Relaxed surfaces of Ti3GeO8 (C222)

Miller indices refer to the conventional cell with roughly a = 5.3 Å, b = 9.7 Å, c = 5.3 Å. A slab's termination, or an adsorbate's site, needn't be the most stable one. Unless it was free, the lattice is the bulk crystal's, which may come from another functional.

A (101) slab (6 Ge, 48 O and 18 Ti atoms), relaxed in r2SCAN:
72
Lattice="7.4899 0 0 0 9.5661 0 0 0 24.1163" pbc="T T F"
O 3.739 7.542 7.137
O 5.655 9.205 7.122
O 0.007 7.609 7.22
O 1.843 9.171 7.199
O 0.02 1.685 7.338
O 3.731 1.784 7.345
O 1.839 5.33 7.386
Ti 1.909 7.117 7.541
Ge 7.485 9.46 7.506
Ti 3.76 9.565 7.516
Ti 5.587 7.159 7.607
O 5.641 5.35 7.671
Ti 0.033 2.276 9.058
Ti 3.705 2.322 9.107
O 1.871 2.778 9.143
O 5.621 2.745 9.198
O 3.753 4.288 9.23
O 7.488 4.284 9.242
Ti 1.859 4.759 9.169
O 3.758 0.235 9.301
O 7.473 0.223 9.293
Ge 5.627 4.563 9.256
O 1.899 6.885 9.313
O 5.583 7.399 9.313
O 5.597 5.333 10.896
O 0.038 1.93 11.078
O 3.713 1.862 11.056
O 1.904 5.251 11.078
Ge 3.739 0.012 11.234
Ti 0.003 0.062 11.197
Ti 1.872 7.218 11.241
Ti 5.629 7.28 11.191
O 1.889 9.226 11.233
O 0.011 7.643 11.289
O 3.734 7.715 11.265
O 5.6 9.273 11.308
O 5.607 2.86 12.828
O 0.017 4.49 12.808
Ti 3.746 2.435 12.876
Ti 7.478 2.497 12.925
O 1.883 2.932 12.851
O 3.729 4.443 12.883
Ge 1.879 4.795 12.882
Ti 5.615 4.845 12.919
O 3.713 0.468 13.038
O 5.58 6.713 13.039
O 1.904 6.646 13.06
O 0.021 0.55 13.22
O 3.718 2.102 14.803
O 0.035 2.616 14.803
O 1.86 5.018 14.815
O 5.634 5.006 14.823
O 7.486 7.528 14.918
O 1.865 9.071 14.887
O 5.62 9.067 14.875
Ge 7.481 9.346 14.86
Ti 3.759 9.543 14.947
Ti 1.913 7.105 15.009
O 3.746 7.561 14.974
Ti 5.585 7.059 15.058
O 7.466 0.567 16.445
Ti 0.03 2.376 16.509
Ti 3.709 2.334 16.576
Ge 5.622 4.677 16.611
Ti 1.858 4.782 16.6
O 3.779 0.547 16.73
O 5.598 6.468 16.779
O 1.887 6.567 16.771
O 5.611 2.826 16.897
O 3.775 4.388 16.918
O 1.879 2.759 16.979
O 7.453 4.422 16.994

A (111) slab (3 Ge, 24 O and 9 Ti atoms), relaxed in r2SCAN with the first 12 atoms held:
36
Lattice="5.4672 0 0 2.5652 7.0369 0 0 0 24.0149" pbc="T T F"
O 1.189 1.56 10.837
O 2.519 5.061 10.857
Ti 2.902 0.935 11.551
Ge 4.185 4.454 11.551
O 3.891 2.596 11.699
O 5.16 6.063 11.687
O 5.85 3.847 12.245
O 4.615 0.311 12.265
Ti 5.636 1.933 12.424
Ti 6.918 5.449 12.422
O 3.209 4.803 13.127
O 1.913 1.303 13.178
O 2.65 1.025 7.39
O 3.835 4.589 7.383
O 5.208 2.061 7.968
O 6.493 5.635 8.015
Ge 4.166 0.491 8.202
Ti 5.349 4.019 8.164
O 1.725 3.358 8.723
O 2.927 6.908 8.724
Ti 1.536 1.456 8.798
Ti 2.735 4.952 8.838
O 3.249 0.809 9.694
O 4.527 4.325 9.718
O 5.189 2.139 14.206
O 6.663 5.493 14.306
Ge 1.859 1.313 15.107
Ti 2.984 4.877 15.133
O 4.023 6.522 15.147
O 2.693 2.983 15.192
Ti 4.603 2.334 15.827
Ti 5.837 5.806 15.862
O 3.416 0.742 15.971
O 4.669 4.276 16.061
O 0.71 1.706 16.46
O 7.372 5.313 16.634

A (110) slab (3 Ge, 24 O and 9 Ti atoms), relaxed in r2SCAN with the first 16 atoms held:
36
Lattice="5.2962 0 0 0 5.4672 0 0 0 28.2227" pbc="T T F"
O 1.348 0.653 11.606
O 0 3.417 11.572
O 2.648 2.611 12.018
O 3.949 5.438 11.983
Ge 2.648 0.946 12.94
Ti 3.971 3.679 12.94
O 3.949 1.921 13.897
O 2.648 4.748 13.862
O 1.348 1.239 14.274
O 0 3.941 14.309
Ti 0 2.229 15.257
Ti 1.325 4.962 15.257
O 0 0.516 16.205
O 1.348 3.218 16.239
O 3.949 2.536 16.617
O 2.648 5.176 16.652
O 2.694 0.125 7.358
O 3.464 2.816 7.396
Ti 3.807 1.267 8.346
Ge 2.783 4.135 8.307
O 4.134 4.747 9.265
O 0.122 1.335 9.537
O 1.459 3.971 9.487
O 2.779 1.734 9.629
Ti 1.326 2.349 10.582
Ti 5.286 5.141 10.663
Ti 3.918 0.788 17.572
Ge 2.701 3.517 17.571
O 2.64 1.9 18.559
O 3.935 4.542 18.603
O 1.372 3.931 18.787
O 5.22 1.149 18.876
Ti 0.208 4.741 19.827
Ti 1.144 2.008 19.863
O 1.287 0.49 20.809
O 0.12 3.228 20.825
